Relaxed structures: AlOCl on In2Se3-oct

In the stack, the two sheets are strained by up to about 3% to share a cell.

The stack (Al32Cl32In26O32Se39), relaxed in r2SCAN+rVV10:
161
Lattice="14.5059 0 0 -7.2701 12.5526 0 0 0 29.2122" pbc="T T F"
Se 0 -0.001 6.994
Se 10.599 0.965 6.996
Se 6.692 1.931 6.996
Se 2.786 2.896 6.996
Se -1.121 3.862 6.996
Se 9.478 4.827 6.996
Se 5.572 5.792 6.996
Se 1.665 6.758 6.996
Se -2.242 7.724 6.996
Se 8.357 8.689 6.996
Se 4.45 9.655 6.996
Se 0.543 10.62 6.996
Se -3.363 11.587 6.996
In 8.368 0.323 8.239
In 4.462 1.288 8.239
In 0.554 2.252 8.239
In 11.153 3.219 8.239
In 7.247 4.185 8.24
In 3.341 5.15 8.239
In -0.566 6.116 8.238
In 10.032 7.081 8.239
In 6.126 8.046 8.239
In 2.219 9.013 8.239
In -1.688 9.978 8.239
In -5.595 10.944 8.239
In 5.006 11.91 8.239
Se 8.369 0.322 10.747
Se 4.461 1.287 10.748
Se 0.555 2.253 10.748
Se 11.154 3.219 10.747
Se 7.247 4.184 10.747
Se 3.34 5.149 10.748
Se -0.567 6.115 10.748
Se 10.033 7.08 10.748
Se 6.126 8.046 10.748
Se 2.22 9.011 10.748
Se -1.687 9.978 10.748
Se -5.594 10.943 10.748
Se 5.005 11.908 10.747
In 2.23 0.643 12.431
In 12.831 1.608 12.429
In 8.924 2.575 12.428
In 5.016 3.54 12.429
In 1.109 4.506 12.43
In -2.796 5.47 12.431
In 7.802 6.437 12.429
In 3.896 7.404 12.431
In -0.012 8.368 12.427
In -3.918 9.334 12.43
In 6.682 10.3 12.43
In 2.775 11.264 12.428
In -1.134 12.23 12.43
Se 10.603 0.966 13.743
Se 6.69 1.928 13.743
Se 9.479 4.824 13.746
Se 1.663 6.764 13.747
Se -2.244 7.726 13.747
Se 4.453 9.658 13.749
Se 0.542 10.623 13.739
Se 0.001 0.001 13.753
Se 2.784 2.898 13.753
Se -1.12 3.865 13.75
Se 5.571 5.791 13.75
Se 8.357 8.688 13.753
Se -3.367 11.586 13.751
Cl 2.576 0.953 17.221
Cl 9.823 0.955 17.23
Cl -0.146 2.522 17.222
Cl 7.108 2.527 17.231
Cl 4.385 4.092 17.222
Cl 11.635 4.093 17.221
Cl 1.663 5.657 17.227
Cl 8.912 5.665 17.228
Cl -1.056 7.229 17.224
Cl 6.193 7.234 17.223
Cl -3.782 8.8 17.22
Cl 3.468 8.798 17.225
Cl 0.751 10.367 17.234
Cl 8.001 10.371 17.222
Cl -1.969 11.938 17.223
Cl 5.278 11.939 17.22
Al 3.937 0.17 18.894
Al 11.19 0.17 18.895
Al 1.215 1.739 18.893
Al 8.468 1.739 18.896
Al -1.507 3.308 18.894
Al 5.746 3.309 18.895
Al 3.024 4.877 18.894
Al 10.277 4.877 18.895
Al 0.302 6.446 18.895
Al 7.555 6.447 18.895
Al -2.42 8.016 18.894
Al 4.833 8.015 18.894
Al -5.142 9.585 18.893
Al 2.111 9.584 18.896
Al -0.611 11.154 18.896
Al 6.642 11.154 18.893
O 0.31 0.17 19.333
O 7.563 0.17 19.333
O 4.841 1.739 19.332
O 12.094 1.739 19.332
O 2.119 3.308 19.333
O 9.372 3.309 19.333
O -0.603 4.877 19.333
O 6.65 4.878 19.333
O -3.325 6.447 19.332
O 3.928 6.446 19.333
O 1.206 8.015 19.333
O 8.459 8.016 19.333
O -1.516 9.585 19.332
O 5.737 9.585 19.333
O -4.238 11.154 19.332
O 3.015 11.154 19.333
O 2.576 0.955 20.103
O 9.829 0.955 20.105
O -0.147 2.524 20.103
O 7.106 2.524 20.105
O 4.384 4.093 20.103
O 11.638 4.093 20.103
O 1.662 5.662 20.104
O 8.916 5.662 20.104
O -1.06 7.231 20.104
O 6.193 7.231 20.103
O -3.781 8.8 20.103
O 3.472 8.8 20.104
O 0.749 10.369 20.106
O 8.002 10.369 20.103
O -1.973 11.938 20.103
O 5.28 11.938 20.103
Al 6.203 0.955 20.536
Al 13.456 0.955 20.536
Al 3.481 2.524 20.536
Al 10.733 2.524 20.536
Al 0.759 4.093 20.536
Al 8.011 4.093 20.536
Al -1.963 5.662 20.536
Al 5.29 5.662 20.536
Al 2.567 7.231 20.536
Al 9.82 7.231 20.536
Al -0.154 8.8 20.536
Al 7.098 8.8 20.536
Al -2.876 10.369 20.536
Al 4.376 10.369 20.536
Al -5.599 11.938 20.536
Al 1.654 11.938 20.536
Cl 0.309 0.17 22.211
Cl 7.562 0.17 22.211
Cl 4.84 1.739 22.211
Cl 12.093 1.739 22.211
Cl 2.118 3.308 22.211
Cl 9.371 3.308 22.211
Cl -0.604 4.877 22.211
Cl 6.649 4.877 22.211
Cl -3.326 6.446 22.211
Cl 3.927 6.446 22.211
Cl 1.205 8.015 22.211
Cl 8.458 8.015 22.211
Cl -1.517 9.584 22.211
Cl 5.736 9.584 22.211
Cl -4.239 11.153 22.211
Cl 3.014 11.153 22.211
